Relaxed structures from a DFT study of interstitial O in B4C (Cm)

They can include metastable forms and reference structures, such as a clean host or a free molecule. Learned potentials proposed many of the starting structures, and made any amorphous part.

A periodic cell (B96C24O, charge -2), relaxed in r2SCAN with forces of up to 0.14 eV/Å left:
121
Lattice="-4.8622 0 8.8409 -8.7521 -5.594 -0.0004 8.7521 -5.594 0.0004" pbc="T T T"
B -4.363 -8.379 0
B -8.752 -5.597 0.019
B 0.863 -9.741 0.549
B -3.485 -6.954 0.531
B 0.918 -7.024 0.475
B 5.25 -6.948 0.481
B -3.498 -4.23 0.514
B 0.872 -4.15 0.526
B 5.25 -4.234 0.502
B 0.872 -1.438 0.54
B -1.997 -9.306 1.348
B 2.406 -6.481 1.3
B 2.379 -4.676 1.331
B -1.995 -3.691 1.343
B -1.998 -1.889 1.32
B -0.577 -10.282 1.442
B -4.944 -7.472 1.429
B -1.973 -7.508 1.353
B 3.808 -7.471 1.384
B -6.382 -6.485 1.357
B -0.526 -6.524 1.358
B -6.396 -4.675 1.365
B -0.563 -4.697 1.425
B -4.956 -3.699 1.413
B 3.806 -3.695 1.419
B -0.571 -0.91 1.442
B 1.017 -7.046 2.191
B 5.295 -6.947 2.225
B 0.888 -9.724 2.324
B -3.427 -6.973 2.273
B -3.437 -4.21 2.257
B 0.948 -4.159 2.276
B 5.308 -4.224 2.257
B 0.937 -1.437 2.299
B -2.558 -8.42 2.804
B 0.046 -5.699 2.813
B -6.948 -5.581 2.795
B 1.827 -5.595 2.76
B -2.595 -2.743 2.753
B -4.354 -8.389 2.892
B -8.741 -5.595 2.912
B -4.373 -2.782 2.86
C 0.947 -8.335 3.116
C -3.297 -5.593 3.083
C 5.428 -5.595 3.091
C 1.027 -2.781 3.129
B -4.632 -5.604 3.575
B 4.09 -5.593 3.579
B -0.421 -7.865 3.704
B -0.284 -3.039 3.812
C -1.744 -2.664 4.03
C -1.705 -8.531 4.122
C -0.642 -6.313 4.126
C -5.976 -5.592 4.076
C 2.755 -5.585 4.09
B -6.792 -8.386 4.426
C -5.065 -8.385 4.396
B 1.889 -8.375 4.393
B -2.331 -5.653 4.359
C -9.458 -5.605 4.4
B 6.292 -5.602 4.433
C -5.094 -2.784 4.362
O -0.302 -4.157 4.657
B -1.565 -9.816 4.928
B -1.713 -7.208 4.942
B 2.805 -6.962 4.939
B -5.937 -4.219 4.917
B -1.752 -3.963 4.913
B -1.588 -1.407 4.927
B -5.922 -6.949 4.95
B 2.84 -4.219 4.967
B -0.027 -6.499 5.689
B -4.415 -3.696 5.724
B -4.386 -9.276 5.768
B -4.408 -7.477 5.773
B -8.807 -6.513 5.766
B -8.801 -4.712 5.754
B -2.964 -4.706 5.813
B -7.376 -3.713 5.84
B -4.426 -1.898 5.753
B -2.991 -10.286 5.863
B -7.346 -7.474 5.876
B 1.37 -7.501 5.87
B -3.009 -6.497 5.856
B 0.146 -4.586 5.941
B -3.011 -0.899 5.87
B 1.513 -3.658 6.006
B -5.769 -9.793 6.723
B -1.476 -9.778 6.682
B -5.832 -6.95 6.701
B -1.487 -7.024 6.67
B 2.898 -6.97 6.687
B -5.847 -4.214 6.665
B -1.496 -1.415 6.694
B -1.547 -4.139 6.75
B -0.609 -5.577 7.133
B -4.924 -8.368 7.217
B -9.362 -5.6 7.209
B -4.975 -2.8 7.196
B -11.162 -5.589 7.337
B -2.399 -5.585 7.315
B -6.77 -2.807 7.311
B -6.702 -8.355 7.372
C -1.331 -8.401 7.498
C -5.714 -5.572 7.5
C 3.041 -5.591 7.524
C -1.363 -2.752 7.556
B 1.677 -5.584 7.941
B -2.662 -8.396 7.978
B -7.059 -5.584 7.977
B -2.696 -2.82 8.021
C -3.991 -8.398 8.498
C -8.395 -5.596 8.495
C 0.337 -5.589 8.452
C -4.045 -2.793 8.498
C -7.482 -8.387 8.828
C -11.887 -5.586 8.831
B -4.846 -5.587 8.817
C -3.117 -5.59 8.786
B -9.228 -2.8 8.814
C -7.495 -2.797 8.8

A periodic cell (B96C24O), relaxed in r2SCAN with forces of up to 0.22 eV/Å left:
121
Lattice="-4.8622 0 8.8409 -8.7521 -5.594 -0.0004 8.7521 -5.594 0.0004" pbc="T T T"
B 8.612 -5.533 0
B -4.393 -2.833 0.002
B 0.79 -9.699 0.516
B -3.378 -7.032 0.491
B 0.871 -7.006 0.516
B 5.214 -7 0.533
B -3.51 -4.271 0.534
B 5.363 -4.337 0.523
B 0.887 -4.112 0.515
B 0.568 -1.41 0.531
O -5.916 -7.343 0.8
B 2.377 -6.502 1.337
B -6.747 -6.339 1.261
B 2.414 -4.707 1.32
B -6.45 -4.644 1.337
B -1.953 -9.296 1.362
B -4.693 -7.735 1.36
B -1.931 -7.51 1.355
B 3.779 -7.512 1.435
B -0.546 -6.488 1.441
B -0.56 -4.672 1.431
B 3.943 -3.853 1.413
B -4.972 -3.731 1.431
B -2.004 -3.709 1.358
B -2.062 -1.906 1.366
B -0.608 -10.24 1.462
B -0.723 -0.841 1.466
B 0.896 -9.731 2.284
B -3.394 -7.005 2.257
B 0.953 -7.001 2.271
B 5.279 -7.007 2.293
B -3.448 -4.251 2.278
B 5.394 -4.293 2.279
B 0.963 -4.155 2.26
B 0.78 -1.375 2.287
B -2.527 -8.423 2.801
B -7 -5.575 2.79
B 1.835 -5.585 2.782
B -2.581 -2.822 2.807
B -4.306 -8.467 2.894
B -8.796 -5.566 2.939
B 0.038 -5.583 2.904
B -4.379 -2.828 2.914
C 1.064 -8.364 3.106
C -3.309 -5.637 3.094
C 5.471 -5.64 3.122
C 1.054 -2.77 3.073
B -0.271 -8.391 3.593
B -4.655 -5.601 3.568
B 4.122 -5.618 3.585
B -0.283 -2.804 3.573
C -6.006 -5.595 4.047
C -1.605 -8.414 4.104
C 2.777 -5.603 4.075
C -1.618 -2.808 4.091
C -5.07 -8.407 4.365
C -9.474 -5.592 4.433
B -2.425 -5.608 4.418
C -0.692 -5.597 4.396
B -6.819 -2.803 4.428
C -5.09 -2.812 4.402
B 1.934 -2.784 4.395
B -2.43 -0.035 4.448
B -5.937 -6.955 4.92
B -1.554 -7.042 4.947
B 2.811 -6.965 4.949
B -5.943 -4.24 4.946
B 2.815 -4.232 4.916
B -1.571 -9.77 4.972
B -1.559 -4.167 4.958
B -1.568 -1.466 4.982
B -4.423 -9.297 5.74
B -4.418 -7.492 5.73
B -7.377 -7.482 5.848
B -8.819 -6.512 5.796
B -2.998 -6.508 5.844
B -0.052 -6.504 5.769
B -8.82 -4.71 5.797
B -0.057 -4.699 5.776
B -4.424 -3.713 5.772
B 1.374 -3.7 5.833
B -4.428 -1.915 5.768
B -3.016 -10.299 5.851
B 1.371 -7.493 5.861
B -3.001 -4.692 5.852
B -7.386 -3.714 5.869
B -3.013 -0.935 5.871
B -1.512 -9.785 6.718
B -5.851 -6.965 6.67
B -1.493 -7.028 6.693
B 2.895 -6.978 6.693
B -5.858 -4.221 6.701
B -1.504 -4.168 6.718
B 2.895 -4.214 6.651
B -1.504 -1.469 6.748
B -4.97 -8.382 7.171
B -9.394 -5.621 7.245
B -0.624 -5.609 7.213
B -4.941 -2.798 7.226
B -6.731 -8.409 7.295
B -11.223 -5.599 7.337
B -2.414 -5.594 7.317
B -6.77 -2.807 7.338
C -1.376 -8.404 7.526
C -5.732 -5.601 7.517
C 2.974 -5.571 7.473
C -1.344 -2.858 7.581
B 1.638 -5.653 7.932
B -2.719 -8.377 7.998
B -7.08 -5.607 7.984
B -2.524 -2.533 8.448
C -4.064 -8.356 8.49
C 0.336 -5.673 8.497
C -8.413 -5.64 8.515
C -4.027 -2.716 8.528
C -7.386 -8.452 8.796
B -4.856 -5.572 8.838
C -3.13 -5.582 8.803
C -12.058 -5.489 8.788
B -0.279 -2.931 8.751
C -7.519 -2.824 8.827

A periodic cell (B96C24O, charge -1, net moment 1 μB), relaxed in r2SCAN with forces of up to 0.14 eV/Å left:
121
Lattice="-4.8622 0 8.8409 -8.7521 -5.594 -0.0004 8.7521 -5.594 0.0004" pbc="T T T"
B -8.746 -5.599 0.021
B -3.487 -6.954 0.522
B 0.904 -7.028 0.488
B 5.244 -6.951 0.475
B -3.508 -4.234 0.504
B 5.253 -4.237 0.502
B 0.862 -4.149 0.535
B 0.872 -1.44 0.545
B 0.862 -9.743 0.552
B -1.996 -9.309 1.344
B -1.979 -7.509 1.345
B 2.398 -6.48 1.303
B 2.372 -4.678 1.345
B -2.006 -3.69 1.332
B -2.005 -1.889 1.307
B -0.577 -10.283 1.442
B -4.945 -7.473 1.422
B 3.797 -7.47 1.377
B -6.382 -6.489 1.358
B -0.543 -6.522 1.366
B -6.397 -4.679 1.364
B -0.579 -4.694 1.424
B -4.965 -3.701 1.407
B 3.802 -3.695 1.417
B -0.574 -0.913 1.441
B 1.011 -7.043 2.203
B 5.285 -6.942 2.212
B -3.447 -4.208 2.245
B 0.891 -9.728 2.324
B -3.427 -6.971 2.266
B 0.929 -4.16 2.299
B 5.308 -4.224 2.254
B 0.933 -1.443 2.305
B -2.616 -2.736 2.721
B -2.559 -8.416 2.793
B 0.036 -5.698 2.823
B -6.948 -5.585 2.796
B 1.825 -5.597 2.77
B -4.351 -8.388 2.887
B -8.739 -5.598 2.908
B -4.383 -2.779 2.851
C 0.96 -8.336 3.12
C -3.296 -5.588 3.082
C 5.433 -5.594 3.081
C 1.019 -2.787 3.15
B -4.635 -5.597 3.57
B 4.097 -5.6 3.569
B -0.394 -7.883 3.693
B -0.293 -3.014 3.839
C -1.773 -2.662 3.985
C -1.689 -8.514 4.105
C -5.977 -5.594 4.076
C 2.764 -5.589 4.088
C -0.66 -6.225 4.171
B -2.325 -5.651 4.35
B -6.778 -8.396 4.428
C -5.056 -8.386 4.39
B 1.9 -8.376 4.396
C -9.454 -5.607 4.39
B 6.298 -5.6 4.419
C -5.094 -2.784 4.36
O -0.371 -4.011 4.844
B -1.552 -9.812 4.918
B -1.697 -7.198 4.934
B -5.917 -6.952 4.948
B 2.81 -6.959 4.939
B -5.938 -4.222 4.917
B -1.82 -3.924 4.884
B -1.593 -1.41 4.911
B 2.876 -4.226 4.963
B -0.03 -6.503 5.686
B -8.794 -4.721 5.747
B -4.424 -3.695 5.726
B -4.426 -1.896 5.75
B -4.36 -9.27 5.766
B -4.402 -7.474 5.766
B -8.802 -6.528 5.755
B -3.008 -6.491 5.848
B -2.975 -4.694 5.827
B -7.375 -3.715 5.839
B -2.978 -10.285 5.854
B -7.335 -7.489 5.874
B 1.378 -7.498 5.868
B 0.234 -4.648 5.941
B -3.013 -0.899 5.86
B 1.569 -3.689 5.997
B -5.73 -9.799 6.725
B -5.828 -6.955 6.7
B -1.476 -7.025 6.676
B 2.9 -6.969 6.689
B -10.222 -4.189 6.673
B -5.848 -4.215 6.667
B -1.5 -1.423 6.678
B -1.591 -4.165 6.806
B -4.907 -8.367 7.217
B -9.359 -5.611 7.201
B -0.615 -5.569 7.158
B -4.974 -2.799 7.197
B -11.159 -5.592 7.332
B -2.418 -5.622 7.325
B -6.772 -2.806 7.311
B -6.691 -8.367 7.369
C -1.336 -8.403 7.485
C -5.717 -5.576 7.501
C 3.051 -5.592 7.526
C -1.351 -2.78 7.528
B -2.661 -8.41 7.994
B -7.063 -5.586 7.973
B 1.692 -5.585 7.962
B -2.694 -2.795 8.015
C -3.989 -8.396 8.509
C -8.4 -5.6 8.487
C 0.342 -5.593 8.454
C -4.039 -2.794 8.501
B -9.221 -8.384 8.835
C -7.478 -8.393 8.822
B -0.483 -8.395 8.807
C -11.885 -5.587 8.831
B -4.856 -5.587 8.822
C -3.132 -5.596 8.799
C -7.502 -2.799 8.791

A periodic cell (B252C63O, charge -2), relaxed in r2SCAN:
316
Lattice="1.4589 0 13.2618 -10.6971 -8.391 -4.4211 10.6971 -8.391 4.4211" pbc="T T T"
B -8.327 -9.3 -3.062
B -8.32 -7.496 -3.069
B -5.375 -9.769 -2.148
B -5.378 -7.017 -2.143
B -4.5 -11.193 -1.631
B -8.885 -8.398 -1.625
B -4.495 -5.595 -1.63
B -6.297 -11.189 -1.514
B -6.297 -5.595 -1.514
C -5.247 -8.395 -1.323
B -2.208 -11.183 -0.84
B -6.589 -8.391 -0.843
B -2.202 -5.593 -0.84
C -3.55 -11.193 -0.344
C -7.926 -8.389 -0.336
C -3.543 -5.597 -0.34
C -2.642 -13.989 -0.03
B 0.002 -11.186 0.006
B -4.372 -8.394 -0.005
C -2.641 -8.4 -0.03
C -2.653 -2.795 -0.038
B 0.001 -0.005 0.012
B 0.873 -15.348 0.531
B -3.494 -12.555 0.517
B 0.874 -12.621 0.531
B -3.503 -9.831 0.518
B -7.863 -9.749 0.531
B 0.86 -9.743 0.541
B -7.876 -7.03 0.526
B -3.49 -6.962 0.525
B 0.913 -7.031 0.471
B -3.506 -4.228 0.518
B 0.875 -4.157 0.528
B 0.867 -1.443 0.543
B -1.995 -14.891 1.339
B -1.989 -13.092 1.338
B -6.344 -10.274 1.343
B -1.995 -9.303 1.34
B -1.973 -7.511 1.341
B -6.363 -6.492 1.339
B 2.407 -6.49 1.311
B 2.38 -4.685 1.342
B -1.997 -3.691 1.344
B -2.008 -1.888 1.326
B -0.572 -15.877 1.436
B -0.571 -12.099 1.433
B 2.377 -12.072 1.353
B -0.581 -10.283 1.439
B 2.357 -10.262 1.368
B -4.939 -9.296 1.423
B -4.94 -7.486 1.426
B -0.531 -6.529 1.357
B -0.568 -4.701 1.426
B -0.577 -0.912 1.443
B 1.01 -7.054 2.195
B 0.941 -15.363 2.279
B -3.422 -12.569 2.265
B 0.942 -12.602 2.278
B 5.318 -12.565 2.273
B -3.432 -9.822 2.264
B 5.313 -9.812 2.265
B -7.766 -9.743 2.285
B 0.887 -9.722 2.321
B -7.796 -7.01 2.275
B -3.423 -6.979 2.269
B 5.319 -6.967 2.268
B -3.435 -4.214 2.263
B 0.944 -4.166 2.282
B 5.317 -4.222 2.276
B 0.931 -1.448 2.304
B -2.554 -13.991 2.784
B 1.801 -11.168 2.797
B -2.554 -8.423 2.805
B 6.19 -8.39 2.782
B 0.035 -5.708 2.82
B 1.818 -5.604 2.768
B -2.594 -2.746 2.763
B 0.008 -11.182 2.912
B -4.351 -8.395 2.897
B 4.389 -8.386 2.895
C 1.078 -13.983 3.102
C -3.288 -11.203 3.089
C 5.435 -11.188 3.089
C -7.66 -8.374 3.109
C 0.937 -8.344 3.121
C -3.297 -5.601 3.083
C 5.434 -5.596 3.102
C 1.021 -2.788 3.135
B -0.266 -13.985 3.571
B -4.616 -11.18 3.587
B 4.095 -11.182 3.575
B -9.01 -8.39 3.566
B 8.483 -8.395 3.579
B -4.624 -5.611 3.584
B 4.088 -5.597 3.589
B -0.424 -7.87 3.714
B -0.288 -3.048 3.826
C -1.744 -2.655 4.042
C -1.605 -13.991 4.074
C -5.944 -11.177 4.107
C 2.759 -11.185 4.084
C -1.708 -8.544 4.129
C 7.138 -8.386 4.067
C -0.648 -6.317 4.144
C -5.972 -5.599 4.083
C 2.751 -5.588 4.094
B 1.945 -13.985 4.423
C 3.676 -13.984 4.397
B -2.444 -11.235 4.433
C -0.704 -11.218 4.407
B 6.309 -11.186 4.406
B -6.802 -8.387 4.433
C -5.071 -8.393 4.405
B 1.876 -8.376 4.4
C 3.647 -8.385 4.381
B -2.348 -5.66 4.373
B 6.317 -5.595 4.415
B 1.954 -2.794 4.432
C 3.687 -2.794 4.404
O -0.318 -4.165 4.668
B 2.813 -12.546 4.946
B -1.575 -9.832 4.934
B 2.794 -9.813 4.93
B 7.177 -9.748 4.923
B 2.793 -6.963 4.944
B 7.19 -7.031 4.938
B -1.766 -3.962 4.932
B -1.561 -12.648 4.952
B -5.927 -9.821 4.961
B -1.728 -7.218 4.953
B -5.932 -6.957 4.954
B 2.836 -4.221 4.973
B 4.309 -9.286 5.745
B -0.038 -6.505 5.701
B -0.048 -15.877 5.764
B 4.326 -13.083 5.758
B -0.053 -12.106 5.771
B 5.743 -12.094 5.839
B -0.059 -10.308 5.766
B 5.728 -10.272 5.827
B -4.421 -9.298 5.78
B -4.432 -7.493 5.786
B 4.314 -7.49 5.756
B 5.745 -6.502 5.846
B -2.976 -4.716 5.829
B 5.766 -4.684 5.848
B 4.367 -3.681 5.77
B -0.048 -0.9 5.764
B 1.379 -14.894 5.858
B 1.375 -13.083 5.859
B -3.005 -12.129 5.866
B -3.01 -10.32 5.868
B -7.377 -9.299 5.863
B 1.36 -9.309 5.85
B -7.377 -7.484 5.863
B 1.356 -7.502 5.88
B -3.028 -6.511 5.875
B 0.143 -4.594 5.948
B 1.41 -1.872 5.881
B 1.51 -3.658 6.011
B -1.487 -12.629 6.702
B 2.894 -12.563 6.693
B -5.864 -9.815 6.706
B -1.493 -9.793 6.692
B 2.885 -9.814 6.682
B 7.233 -9.748 6.661
B -5.867 -6.973 6.704
B -1.502 -7.037 6.688
B 2.886 -6.97 6.692
B 7.261 -7.015 6.686
B 2.983 -4.195 6.73
B -1.566 -4.146 6.768
B -0.618 -5.585 7.149
B 3.778 -13.983 7.211
B -0.616 -11.205 7.215
B -4.992 -8.395 7.223
B 3.761 -8.394 7.204
B 3.836 -2.769 7.224
B 1.979 -13.985 7.328
B -2.411 -11.208 7.332
B 6.325 -11.181 7.295
B -6.786 -8.394 7.336
B 1.968 -8.401 7.322
B 10.713 -8.398 7.33
B -2.416 -5.599 7.337
B 6.347 -5.594 7.318
B 2.055 -2.755 7.374
C -1.347 -13.993 7.535
C -5.738 -11.194 7.526
C 3.02 -11.188 7.515
C -1.362 -8.418 7.524
C 7.389 -8.382 7.513
C -5.735 -5.593 7.522
C 3.033 -5.588 7.523
C -1.361 -2.739 7.549
B 1.67 -5.593 7.947
B 1.675 -11.184 7.982
B -2.705 -8.383 7.981
B 6.048 -8.395 7.986
C 0.34 -11.197 8.502
C -4.04 -8.393 8.508
C 4.712 -8.395 8.497
C 0.335 -5.598 8.47
B -0.478 -13.989 8.848
C 1.254 -13.987 8.822
B -4.864 -11.191 8.846
C -3.13 -11.196 8.821
B 3.889 -11.191 8.838
C 5.621 -11.186 8.803
C -7.509 -8.394 8.827
B -0.49 -8.403 8.835
C 1.246 -8.399 8.811
B 8.254 -8.359 8.845
C 9.997 -8.373 8.821
B -4.869 -5.598 8.848
C -3.139 -5.607 8.823
B 3.891 -5.597 8.844
C 5.625 -5.593 8.814
B -0.474 -2.782 8.84
C 1.275 -2.785 8.831
B 9.114 -9.777 9.343
B 0.382 -6.957 9.345
B 0.393 -4.232 9.345
B 0.395 -15.424 9.369
B -3.992 -12.628 9.368
B 0.393 -12.552 9.369
B 4.766 -12.628 9.36
B -3.99 -9.754 9.367
B 0.387 -9.834 9.362
B 4.765 -9.756 9.36
B -3.998 -7.035 9.373
B 4.765 -7.033 9.362
B 9.141 -6.945 9.367
B -3.999 -4.164 9.369
B 4.771 -4.158 9.368
B 0.397 -1.355 9.371
B 1.9 -14.887 10.192
B 1.901 -13.087 10.19
B -2.482 -12.094 10.188
B 6.285 -12.094 10.158
B -2.481 -10.293 10.185
B 6.28 -10.284 10.179
B 1.896 -9.295 10.179
B 1.893 -7.493 10.174
B -2.484 -6.499 10.185
B 6.269 -6.494 10.186
B -2.483 -4.695 10.182
B 6.27 -4.705 10.19
B 1.9 -3.696 10.186
B 1.899 -1.893 10.198
B -1.051 -14.899 10.277
B -1.054 -13.08 10.277
B 3.324 -12.099 10.274
B -5.435 -10.281 10.278
B 3.321 -10.283 10.271
B -1.056 -9.307 10.271
B 7.692 -9.271 10.281
B -1.059 -7.488 10.265
B 7.695 -7.463 10.281
B -5.44 -6.505 10.281
B 3.32 -6.505 10.269
B 3.324 -4.683 10.271
B -1.052 -3.703 10.262
B -1.051 -1.883 10.275
B 0.464 -15.411 11.119
B 0.463 -12.564 11.118
B 4.845 -12.614 11.108
B 0.461 -9.816 11.111
B 4.843 -9.77 11.109
B 9.21 -9.793 11.107
B 0.457 -6.969 11.099
B 4.835 -7.019 11.109
B 9.214 -6.962 11.118
B 0.459 -4.22 11.099
B 4.839 -4.173 11.114
B 0.461 -1.373 11.121
B 1.338 -13.986 11.637
B 5.722 -11.197 11.623
B 1.335 -8.393 11.619
B 10.088 -8.385 11.63
B 5.708 -5.598 11.63
B 1.334 -2.798 11.635
B -0.459 -13.989 11.745
B 3.92 -11.189 11.746
B -0.461 -8.394 11.739
B 8.291 -8.381 11.744
B 3.919 -5.588 11.736
B -0.463 -2.798 11.739
C 0.592 -11.189 11.942
C 4.974 -8.394 11.933
C 0.59 -5.592 11.919
B 3.622 -13.984 12.424
B 8.003 -11.226 12.429
B 3.63 -8.407 12.404
B 8.001 -5.595 12.412
B 3.617 -2.802 12.431
C 2.284 -13.985 12.929
C 6.654 -11.2 12.924
C 2.291 -8.408 12.896
C 11.045 -8.388 12.92
C 6.661 -5.594 12.918
C 2.277 -2.794 12.926
C 3.192 -11.183 13.246
C 7.572 -8.393 13.234
B 1.47 -5.594 13.235
C 3.208 -5.587 13.213
B 5.841 -8.394 13.255
B 6.702 -9.836 13.781
B 6.717 -6.958 13.779
B 8.215 -9.293 14.601
B 8.218 -7.493 14.605
B 5.258 -13.075 14.702
B 5.257 -9.293 14.691
B 5.276 -7.477 14.677
B 5.262 -3.705 14.697
C 11.287 -8.392 16.371
